Relaxed structures from a DFT study of an O vacancy near the interface of amorphous HfO2 on amorphous InGa3Zn2O8

They can include metastable forms and reference structures, such as a clean host or a free molecule. Learned potentials proposed many of the starting structures, and made any amorphous part.

A periodic cell (Ga30Hf40In10O159Zn20, charge +2), relaxed in r2SCAN:
259
Lattice="11 0 0 0 11 0 0 0 25.96" pbc="T T T"
Ga 0.836 4.848 0.223
O 0.627 1.335 0.363
Ga 1.818 9.345 0.548
O 4.506 5.741 0.667
O 4.286 10.988 0.653
O 0.598 7.986 0.77
O 3.473 8.454 0.886
Zn 4.767 1.884 1.016
O 10.249 5.824 0.96
In 9.73 2.434 1.102
O 7.66 9.966 1.321
Zn 7.268 0.853 1.736
O 1.829 5.495 1.693
O 7.17 5.859 1.703
Zn 7.072 7.967 1.793
In 9.759 9.832 1.845
O 1.009 10.346 1.919
Ga 1.392 1.282 2.127
Ga 4.5 9.766 2.095
O 3.146 2.017 2.179
O 6.228 2.594 2.152
Zn 5.767 4.546 2.161
Ga 0.505 6.769 2.279
O 9.046 7.794 2.303
O 0.577 3.026 2.381
In 3.467 6.763 2.445
O 9.318 0.862 2.482
Ga 8.889 5.582 2.526
O 8.869 3.704 2.551
Zn 2.636 3.83 2.706
O 5.226 8.065 2.852
O 5.754 0.042 3.001
O 1.706 7.855 3.149
O 4.249 4.904 3.354
O 3.321 10.158 3.456
O 10.582 5.786 3.563
Zn 4.04 0.993 3.712
Zn 7.583 2.808 3.665
Ga 1.488 9.654 3.731
Ga 0.179 4.063 3.899
O 10.299 9.632 3.992
O 1.164 0.738 4.057
O 8.154 6.045 4.266
In 10.081 0.786 4.521
In 9.062 7.931 4.483
Ga 6.735 10.628 4.482
O 1.916 4.268 4.561
Ga 5.446 7.855 4.714
O 7.1 8.861 4.673
O 8.009 0.964 4.942
O 3.477 6.893 4.864
O 10.234 2.957 5.029
O 6.578 3.553 5.077
Ga 3.487 5.044 5.168
O 3.683 1.945 5.277
Ga 7.215 5.171 5.542
O 1.625 9.314 5.598
O 5.891 6.411 5.725
O 5.88 0.197 6.009
In 1.912 1.192 6.022
Ga 2.764 8.014 6.123
Zn 5.064 2.873 6.178
O 4.582 8.662 6.356
O 9.735 7.872 6.451
O 10.814 0.301 6.56
Zn 0.009 9.293 6.679
Ga 7.455 1.072 6.786
Ga 10.453 3.369 6.805
O 4.086 4.509 6.848
Ga 4.753 10.339 7.147
O 1.069 2.623 7.301
O 10.537 5.117 7.297
O 7.939 5.162 7.265
Zn 5.668 7.2 7.428
O 3.046 10.987 7.411
O 6.314 2.298 7.579
O 9.097 2.284 7.571
Ga 9.125 6.585 7.617
O 2.053 7.405 7.71
O 8.317 10.721 7.803
Ga 9.932 0.601 8.217
Zn 0.948 5.852 8.25
O 7.413 7.608 8.259
In 7.704 3.576 8.665
O 0.393 9.797 8.664
O 5.782 10.36 8.662
Ga 4.226 4.634 8.785
O 4.571 6.615 8.911
Ga 7.465 9.38 8.884
Ga 2.202 10.298 8.902
Zn 1.791 2.609 9.002
Zn 5.466 1.513 9.196
O 3.786 2.838 9.161
O 10.208 6.877 9.208
Ga 2.865 7.36 9.448
O 6.038 4.578 9.634
O 2.382 5.436 9.588
O 3.473 9.143 9.577
O 1.962 0.738 9.976
Ga 10.729 8.653 10.006
O 9.913 0.989 10.052
O 7.193 2.007 10.074
In 6.344 6.609 10.218
O 8.965 9.294 10.159
O 8.876 4.14 10.451
O 6.452 8.793 10.527
O 1.347 7.816 10.608
O 1.142 3.101 10.742
Ga 9.578 5.855 10.678
Ga 4.889 9.864 10.66
O 4.859 0.69 10.824
Ga 8.307 0.893 11.022
Zn 0.494 0.405 11.133
In 3.308 1.966 11.216
O 8.172 6.822 11.238
Ga 1.859 4.763 11.367
Zn 7.18 3.448 11.509
O 3.549 3.999 11.699
O 0.021 5.305 11.662
Ga 7.984 8.752 11.727
O 5.115 6.64 11.919
O 0.103 9.589 11.893
In 10.251 3.124 11.954
O 7.741 10.632 12.24
O 4.519 9.336 12.379
O 8.288 2.079 12.513
Ga 1.141 8.024 12.496
Ga 4.715 5.031 12.57
O 10.908 1.265 12.79
O 2.155 6.312 12.843
O 2.747 0.914 12.929
O 6.226 4.069 12.994
Zn 5.701 8.048 13.198
O 1.302 3.687 13.311
O 10.593 7.362 13.384
O 7.612 8.217 13.449
Zn 10.328 10.396 13.461
Zn 3.41 10.193 13.568
O 9.729 4.195 13.759
Hf 0.301 5.496 13.831
Hf 7.39 0.788 14.064
Hf 1.456 1.896 14.077
O 2.084 8.599 14.089
O 4.35 5.196 14.455
Zn 8.885 7.258 14.507
O 5.658 2.022 14.748
Hf 3.191 6.898 14.719
O 8.9 10.658 14.753
Hf 5.854 4.005 15.026
O 4.936 7.908 14.99
O 0.548 10.899 15.089
O 6.086 10.598 15.235
O 8.373 2.113 15.343
O 7.485 5.075 15.383
O 1.694 5.626 15.375
O 2.888 2.307 15.529
O 3.322 10.48 15.491
O 0.135 2.376 15.636
O 10.127 5.915 15.596
Hf 9.326 3.948 15.76
Hf 9.892 0.847 16.105
Hf 4.541 0.928 16.074
Hf 1.575 9.483 16.139
O 7.86 7.643 16.251
Hf 6.125 8.895 16.42
O 2.683 7.658 16.625
O 10.972 8.13 16.681
Hf 1.787 3.028 17.137
O 0.006 4.156 17.121
Hf 0.713 6.237 17.057
O 5.694 4.182 17.177
Hf 7.138 5.918 17.312
O 10.145 10.419 17.52
O 5.941 1.168 17.555
O 8.499 4.398 17.598
O 5.491 7.184 17.578
Hf 9.187 8.534 17.758
O 7.516 9.727 17.81
O 9.496 1.884 17.879
O 3.531 1.962 17.887
O 4.939 9.703 17.91
O 2.17 10.162 17.862
O 2.217 4.843 18.033
O 1.045 1.75 18.471
Hf 3.706 8.042 18.459
Hf 5.307 2.784 18.672
O 8.268 6.899 18.681
Hf 9.997 3.698 18.904
O 10.751 5.834 18.894
O 1.683 7.552 19.007
Hf 6.442 10.934 19.2
Hf 2.687 0.528 19.303
Hf 10.107 0.474 19.257
O 10.147 8.514 19.53
O 6.962 2.189 19.714
O 3.859 6.425 19.75
Hf 1.741 5.651 19.91
O 4.66 0.976 19.961
O 3.263 9.453 20.081
O 8.372 10.834 20.084
O 8.727 4.576 20.173
O 0.825 10.867 20.211
O 0.661 3.942 20.278
O 4.622 3.643 20.373
Hf 9.452 6.521 20.437
O 9.854 2.127 20.472
Hf 0.979 8.819 20.538
O 6.152 9.79 20.92
O 2.424 1.831 21.024
Hf 7.602 3.268 21.314
O 0.384 6.852 21.265
O 8.074 7.73 21.298
Hf 4.578 5.424 21.438
Hf 0.566 2.345 21.54
O 6.601 4.985 21.798
O 2.525 5.531 21.78
Hf 8.137 9.668 21.813
Hf 4.362 9.111 21.868
O 10.29 9.534 21.922
Hf 4.244 2.047 21.98
O 5.284 7.26 22.058
O 2.287 8.448 22.152
O 9.115 5.684 22.407
O 4.205 0.031 22.496
O 6.236 2.171 22.494
O 4.192 3.972 22.932
Hf 7.261 6.699 22.922
O 8.681 2.85 22.965
O 0.447 3.513 23.125
Hf 1.571 6.787 23.109
O 0.464 0.953 23.194
O 7.267 8.709 23.487
O 8.689 10.789 23.499
Hf 10.677 10.184 23.76
Hf 9.614 4.432 23.919
O 0.263 8.212 23.95
O 3.153 1.742 24.007
O 4.292 8.979 24.002
O 3.12 6.381 24.339
Hf 7.107 2.197 24.431
O 5.806 5.955 24.401
O 0.297 5.807 24.537
Hf 3.909 10.903 24.568
O 6.064 0.311 24.659
Hf 1.253 2.208 24.661
O 8.511 6.482 24.683
Hf 4.124 4.482 24.869
O 1.91 10.284 24.939
O 8.004 3.918 25.105
Hf 7.496 9.976 25.163
Hf 4.646 7.476 25.317
O 5.404 2.989 25.405
Hf 10.165 7.377 25.429
O 10.652 3.499 25.525
O 2.308 3.839 25.491
O 9.604 9.427 25.534
Zn 7.161 5.495 25.805
O 8.201 1.255 25.883
O 6.327 8.352 25.93

A periodic cell (Ga30Hf40In10O159Zn20, charge +2), relaxed in HSE06:
259
Lattice="11 0 0 0 11 0 0 0 25.96" pbc="T T T"
Ga 0.83 4.864 0.205
O 0.628 1.351 0.374
O 4.488 5.774 0.649
Ga 1.81 9.355 0.553
O 4.294 0.001 0.651
O 0.592 7.997 0.769
O 3.469 8.473 0.877
Zn 4.761 1.899 1.024
O 10.246 5.844 0.952
In 9.739 2.439 1.112
O 7.671 9.976 1.305
Zn 7.272 0.857 1.724
O 1.822 5.498 1.676
O 7.168 5.854 1.71
Zn 7.065 7.971 1.791
In 9.747 9.837 1.855
O 0.993 10.351 1.925
Ga 1.387 1.282 2.138
Ga 4.492 9.776 2.09
O 3.136 2.022 2.186
O 6.233 2.588 2.167
Zn 5.789 4.537 2.212
Ga 0.507 6.769 2.269
O 9.032 7.806 2.317
O 0.573 3.017 2.398
In 3.467 6.769 2.415
O 9.32 0.868 2.49
O 8.874 3.713 2.548
Ga 8.892 5.592 2.53
Zn 2.618 3.839 2.7
O 5.209 8.073 2.85
O 5.749 0.038 3.001
O 1.719 7.853 3.126
O 4.233 4.924 3.341
O 3.308 10.17 3.439
O 10.588 5.781 3.545
Zn 4.029 0.997 3.711
Zn 7.606 2.801 3.677
Ga 1.489 9.649 3.725
Ga 0.171 4.062 3.901
O 10.278 9.637 3.989
O 1.158 0.734 4.072
O 8.174 6.05 4.277
In 10.081 0.779 4.526
In 9.039 7.948 4.488
Ga 6.727 10.633 4.481
O 1.91 4.276 4.557
Ga 5.429 7.858 4.708
O 7.083 8.867 4.66
O 8.007 0.96 4.948
O 3.477 6.902 4.868
O 10.237 2.953 5.034
O 6.573 3.581 5.055
Ga 3.472 5.06 5.155
O 3.684 1.929 5.293
Ga 7.218 5.186 5.545
O 1.607 9.292 5.581
O 5.9 6.429 5.72
O 5.878 0.195 6.009
In 1.908 1.2 6.023
Ga 2.761 8.02 6.122
Zn 5.068 2.89 6.167
O 4.573 8.672 6.347
O 9.721 7.875 6.446
O 10.796 0.299 6.565
Zn 0.005 9.294 6.683
Ga 7.44 1.066 6.786
Ga 10.452 3.37 6.807
O 4.081 4.522 6.831
Ga 4.745 10.343 7.142
O 1.057 2.606 7.305
O 10.54 5.115 7.295
O 7.946 5.162 7.264
Zn 5.666 7.211 7.424
O 3.031 10.975 7.399
O 6.32 2.304 7.573
O 9.092 2.3 7.579
Ga 9.126 6.585 7.613
O 2.058 7.408 7.706
O 8.301 10.731 7.809
Ga 9.908 0.62 8.207
Zn 0.942 5.871 8.246
O 7.408 7.613 8.255
In 7.698 3.584 8.669
O 0.406 9.783 8.668
O 5.775 10.356 8.652
Ga 4.229 4.649 8.767
O 4.563 6.627 8.909
Ga 7.46 9.378 8.881
Ga 2.201 10.305 8.904
Zn 1.8 2.612 9.001
Zn 5.467 1.534 9.2
O 3.786 2.861 9.164
O 10.199 6.871 9.208
Ga 2.859 7.367 9.443
O 6.037 4.605 9.595
O 2.381 5.442 9.582
O 3.461 9.149 9.587
O 1.963 0.746 9.976
O 9.897 0.975 10.04
Ga 10.73 8.651 10.003
O 7.187 2.031 10.087
In 6.333 6.614 10.217
O 8.964 9.284 10.152
O 8.878 4.14 10.459
O 6.447 8.797 10.518
O 1.343 7.809 10.608
O 1.125 3.111 10.736
Ga 9.572 5.854 10.679
Ga 4.885 9.869 10.655
O 4.84 0.693 10.806
Ga 8.304 0.913 11.023
Zn 0.48 0.408 11.116
In 3.307 1.969 11.215
O 8.161 6.823 11.216
Ga 1.852 4.765 11.348
Zn 7.215 3.462 11.539
O 3.53 3.994 11.707
O 0.02 5.313 11.663
Ga 7.978 8.76 11.71
O 5.123 6.623 11.92
O 0.108 9.585 11.884
In 10.269 3.133 11.973
O 7.736 10.646 12.229
O 4.529 9.345 12.374
O 8.312 2.082 12.517
Ga 1.137 8.02 12.494
Ga 4.703 5.023 12.572
O 10.928 1.27 12.783
O 2.153 6.315 12.848
O 2.761 0.931 12.93
O 6.205 4.055 12.998
Zn 5.703 8.047 13.189
O 1.292 3.685 13.314
O 10.598 7.361 13.387
O 7.618 8.223 13.427
Zn 10.355 10.408 13.46
Zn 3.412 10.197 13.559
O 9.733 4.201 13.759
Hf 0.309 5.497 13.83
Hf 7.402 0.782 14.068
Hf 1.466 1.896 14.08
O 2.086 8.601 14.085
O 4.349 5.2 14.454
Zn 8.889 7.273 14.498
Hf 3.192 6.902 14.717
O 8.915 10.663 14.746
O 5.671 2.023 14.763
Hf 5.846 4.004 15.032
O 4.939 7.906 14.985
O 0.557 10.901 15.094
O 6.096 10.6 15.242
O 8.392 2.106 15.342
O 7.481 5.061 15.389
O 1.697 5.637 15.374
O 2.894 2.311 15.532
O 3.327 10.487 15.487
O 0.15 2.373 15.641
O 10.135 5.908 15.594
Hf 9.329 3.95 15.758
Hf 9.903 0.846 16.104
Hf 4.549 0.926 16.079
Hf 1.589 9.479 16.139
O 7.863 7.639 16.251
Hf 6.125 8.886 16.422
O 2.691 7.665 16.622
O 10.977 8.128 16.687
Hf 1.789 3.025 17.138
O 0.008 4.151 17.122
Hf 0.708 6.229 17.055
O 5.698 4.179 17.183
Hf 7.142 5.911 17.314
O 10.131 10.418 17.52
O 5.939 1.164 17.565
O 8.508 4.399 17.595
O 5.498 7.182 17.573
Hf 9.188 8.53 17.759
O 7.512 9.713 17.812
O 9.511 1.885 17.877
O 3.534 1.962 17.884
O 4.946 9.693 17.914
O 2.182 10.159 17.858
O 2.207 4.846 18.028
O 1.056 1.742 18.467
Hf 3.705 8.039 18.462
Hf 5.307 2.777 18.683
O 8.273 6.894 18.679
Hf 10.001 3.698 18.905
O 10.755 5.828 18.899
O 1.687 7.551 19.009
Hf 6.437 10.92 19.196
Hf 2.684 0.527 19.3
Hf 10.108 0.475 19.255
O 10.145 8.505 19.531
O 6.959 2.2 19.724
O 3.856 6.419 19.745
Hf 1.737 5.652 19.907
O 4.659 0.982 19.957
O 3.271 9.451 20.077
O 8.371 10.83 20.076
O 8.731 4.571 20.174
O 0.827 10.857 20.198
O 0.665 3.938 20.277
O 4.628 3.645 20.382
Hf 9.449 6.52 20.435
O 9.876 2.121 20.466
Hf 0.974 8.816 20.534
O 6.156 9.796 20.923
O 2.424 1.826 21.026
Hf 7.581 3.288 21.32
O 0.383 6.854 21.262
O 8.079 7.734 21.302
Hf 4.571 5.433 21.439
Hf 0.57 2.348 21.544
O 6.591 5.007 21.791
O 2.52 5.541 21.775
Hf 8.14 9.67 21.808
Hf 4.363 9.124 21.869
O 10.293 9.542 21.919
Hf 4.242 2.056 21.982
O 5.275 7.27 22.055
O 2.285 8.453 22.141
O 9.101 5.685 22.406
O 4.208 0.043 22.5
O 6.228 2.193 22.507
O 4.185 3.982 22.93
Hf 7.256 6.71 22.92
O 8.666 2.862 22.961
O 0.435 3.51 23.131
Hf 1.571 6.8 23.101
O 0.463 0.961 23.202
O 7.263 8.718 23.479
O 8.694 10.782 23.498
Hf 10.678 10.189 23.756
Hf 9.61 4.436 23.915
O 0.271 8.223 23.95
O 3.146 1.747 24.009
O 4.285 8.996 23.997
O 3.121 6.394 24.326
Hf 7.097 2.218 24.44
O 5.802 5.971 24.399
O 0.293 5.817 24.526
Hf 3.909 10.915 24.57
O 6.072 0.325 24.665
Hf 1.249 2.218 24.668
O 8.512 6.501 24.677
Hf 4.118 4.504 24.864
O 1.914 10.3 24.953
O 7.996 3.94 25.088
Hf 7.5 9.98 25.154
Hf 4.643 7.492 25.309
O 5.394 3.01 25.414
Hf 10.168 7.387 25.422
O 10.647 3.51 25.532
O 2.301 3.853 25.479
O 9.606 9.431 25.528
Zn 7.165 5.515 25.803
O 8.206 1.29 25.886
O 6.324 8.362 25.928

A periodic cell (Ga30Hf40In10O159Zn20), relaxed in HSE06:
259
Lattice="11 0 0 0 11 0 0 0 25.96" pbc="T T T"
Ga 0.818 4.849 0.217
O 0.632 1.343 0.353
Ga 1.809 9.347 0.538
O 4.294 0.025 0.633
O 4.399 5.847 0.565
O 0.616 7.962 0.739
O 3.48 8.503 0.835
O 10.247 5.829 0.945
Zn 4.803 1.924 1.055
In 9.733 2.425 1.104
O 7.677 9.978 1.299
O 1.824 5.473 1.672
Zn 7.288 0.838 1.758
O 7.116 5.79 1.781
Zn 7.043 7.941 1.8
In 9.747 9.831 1.855
O 0.993 10.339 1.901
Ga 1.395 1.272 2.13
Ga 4.488 9.77 2.067
O 3.145 2.02 2.166
O 6.311 2.503 2.192
Ga 0.542 6.762 2.267
O 9.013 7.785 2.265
O 0.576 3.01 2.373
In 3.506 6.732 2.382
O 9.328 0.871 2.5
O 8.92 3.728 2.545
Ga 8.899 5.615 2.517
Zn 2.616 3.818 2.714
Zn 5.988 4.382 2.716
O 5.204 8.057 2.832
O 5.736 10.992 2.997
O 1.768 7.848 3.083
O 4.215 4.905 3.354
O 3.304 10.165 3.415
O 10.604 5.797 3.534
Zn 4.043 0.98 3.692
Ga 1.505 9.63 3.714
Zn 7.847 2.689 3.778
Ga 0.137 4.052 3.875
O 10.309 9.605 3.956
O 1.18 0.734 4.052
O 8.207 6.064 4.271
In 9.051 7.953 4.491
Ga 6.726 10.622 4.478
In 10.119 0.728 4.556
O 1.874 4.247 4.557
O 7.088 8.855 4.638
Ga 5.417 7.862 4.703
O 6.527 3.699 4.794
O 3.464 6.885 4.883
O 8.02 0.961 4.95
O 10.166 2.96 5.011
Ga 3.429 5.046 5.166
O 3.725 1.951 5.252
Ga 7.234 5.211 5.528
O 1.605 9.268 5.57
O 5.91 6.44 5.714
O 5.901 0.173 6.022
In 1.949 1.229 6.013
Zn 5.12 2.923 6.095
Ga 2.762 8.009 6.137
O 4.575 8.665 6.353
O 9.717 7.889 6.459
O 10.828 0.302 6.579
Zn 0.021 9.291 6.705
Ga 7.459 1.034 6.811
Ga 10.454 3.37 6.792
O 4.102 4.508 6.824
O 7.931 5.149 7.241
Ga 4.752 10.334 7.154
O 1.093 2.664 7.269
O 10.528 5.128 7.266
Zn 5.667 7.207 7.428
O 3.043 10.983 7.404
O 6.345 2.337 7.512
O 9.121 2.29 7.598
Ga 9.13 6.575 7.607
O 2.054 7.414 7.729
O 8.326 10.715 7.835
Ga 9.935 0.612 8.239
Zn 0.948 5.854 8.221
O 7.407 7.595 8.285
In 7.718 3.582 8.662
O 0.405 9.788 8.691
O 5.785 10.37 8.669
Ga 4.237 4.625 8.762
O 4.568 6.601 8.919
Ga 7.472 9.367 8.903
Ga 2.209 10.3 8.905
Zn 1.785 2.576 8.993
Zn 5.459 1.523 9.168
O 3.787 2.835 9.173
O 10.207 6.858 9.217
Ga 2.865 7.356 9.46
O 2.371 5.426 9.579
O 3.473 9.144 9.602
O 6.046 4.569 9.653
O 1.971 0.733 9.999
Ga 10.737 8.626 10.004
O 9.884 0.983 10.089
O 7.18 2.007 10.053
In 6.343 6.604 10.223
O 8.976 9.268 10.186
O 8.875 4.131 10.488
O 6.45 8.793 10.546
O 1.352 7.808 10.638
O 1.085 3.083 10.729
Ga 9.572 5.85 10.683
Ga 4.891 9.871 10.668
O 4.878 0.697 10.835
Ga 8.267 0.897 11.031
Zn 0.473 0.405 11.134
In 3.324 1.953 11.213
Ga 1.821 4.725 11.301
O 8.165 6.811 11.257
Zn 7.134 3.462 11.485
O 3.498 3.99 11.719
O 0.033 5.321 11.675
Ga 7.985 8.741 11.734
O 5.114 6.629 11.929
O 0.126 9.597 11.931
In 10.217 3.116 11.951
O 7.747 10.63 12.265
O 4.52 9.353 12.393
O 8.225 2.083 12.527
Ga 1.135 8.032 12.518
Ga 4.666 5.034 12.57
O 10.896 1.282 12.814
O 2.751 0.937 12.945
O 2.16 6.349 12.905
O 6.172 4.06 12.996
Zn 5.691 8.048 13.194
O 1.304 3.692 13.327
O 10.598 7.36 13.413
O 7.603 8.219 13.458
Zn 10.323 10.412 13.47
Zn 3.396 10.203 13.57
O 9.738 4.19 13.765
Hf 0.318 5.492 13.828
Hf 7.389 0.789 14.069
Hf 1.447 1.909 14.075
O 2.073 8.62 14.13
O 4.337 5.203 14.469
Zn 8.886 7.265 14.5
Hf 3.177 6.901 14.735
O 5.658 2.027 14.769
O 8.896 10.668 14.771
Hf 5.84 4.009 15.015
O 4.926 7.91 14.999
O 0.538 10.905 15.12
O 6.075 10.606 15.258
O 8.384 2.114 15.35
O 7.473 5.067 15.389
O 1.688 5.625 15.396
O 2.879 2.313 15.542
O 3.317 10.495 15.505
O 10.127 5.909 15.6
O 0.141 2.38 15.652
Hf 9.323 3.954 15.755
Hf 4.536 0.936 16.084
Hf 9.892 0.851 16.114
Hf 1.576 9.483 16.139
O 7.846 7.642 16.262
Hf 6.11 8.889 16.425
O 2.669 7.662 16.642
O 10.958 8.134 16.696
Hf 1.773 3.028 17.139
O 10.992 4.153 17.133
Hf 0.691 6.235 17.058
O 5.689 4.183 17.189
Hf 7.124 5.912 17.315
O 10.109 10.422 17.533
O 5.925 1.169 17.573
O 8.493 4.404 17.596
O 5.481 7.184 17.582
Hf 9.169 8.532 17.765
O 7.497 9.716 17.823
O 9.494 1.887 17.889
O 3.52 1.973 17.892
O 4.937 9.693 17.93
O 2.177 10.155 17.867
O 2.195 4.849 18.035
O 1.042 1.735 18.462
Hf 3.686 8.048 18.47
Hf 5.293 2.785 18.689
O 8.251 6.894 18.685
Hf 9.978 3.702 18.909
O 10.733 5.836 18.898
O 1.668 7.557 19.017
Hf 6.421 10.925 19.206
Hf 2.672 0.53 19.304
Hf 10.092 0.478 19.264
O 10.123 8.509 19.537
O 6.947 2.206 19.726
O 3.839 6.437 19.761
Hf 1.718 5.656 19.905
O 4.647 0.987 19.956
O 3.253 9.461 20.083
O 8.357 10.835 20.085
O 8.711 4.575 20.179
O 0.815 10.863 20.201
O 0.644 3.941 20.265
O 4.623 3.662 20.386
Hf 9.428 6.522 20.442
O 9.859 2.124 20.473
Hf 0.956 8.82 20.543
O 6.145 9.8 20.934
O 2.41 1.843 21.018
Hf 7.555 3.299 21.329
O 0.363 6.852 21.256
O 8.061 7.731 21.305
Hf 0.554 2.357 21.545
Hf 4.551 5.446 21.462
O 6.576 5.017 21.797
O 2.49 5.521 21.765
Hf 8.138 9.665 21.817
Hf 4.345 9.133 21.874
O 10.294 9.538 21.916
Hf 4.22 2.069 21.995
O 5.264 7.279 22.075
O 2.263 8.448 22.138
O 9.09 5.693 22.413
O 4.188 0.055 22.488
O 6.209 2.196 22.502
O 4.174 3.993 22.936
Hf 7.256 6.704 22.95
O 8.636 2.885 22.97
O 0.411 3.52 23.121
Hf 1.544 6.787 23.099
O 0.45 0.964 23.188
O 7.287 8.707 23.494
O 8.701 10.777 23.488
Hf 10.686 10.18 23.764
Hf 9.579 4.45 23.948
O 0.24 8.205 23.941
O 3.129 1.753 23.988
O 4.27 9.023 23.979
O 3.133 6.411 24.251
Hf 7.081 2.211 24.445
O 5.818 5.96 24.406
O 0.278 5.811 24.529
O 6.062 0.32 24.634
Hf 3.896 10.928 24.574
Hf 1.235 2.224 24.657
O 8.5 6.436 24.706
Hf 4.108 4.523 24.885
O 1.888 10.289 24.923
O 7.992 3.909 25.134
Hf 7.504 10.002 25.167
Hf 4.646 7.507 25.285
O 5.385 3.016 25.402
Hf 10.146 7.379 25.439
O 10.638 3.498 25.523
O 2.285 3.86 25.454
O 9.609 9.426 25.518
O 8.209 1.245 25.845
Zn 7.097 5.44 25.881
O 6.326 8.368 25.923
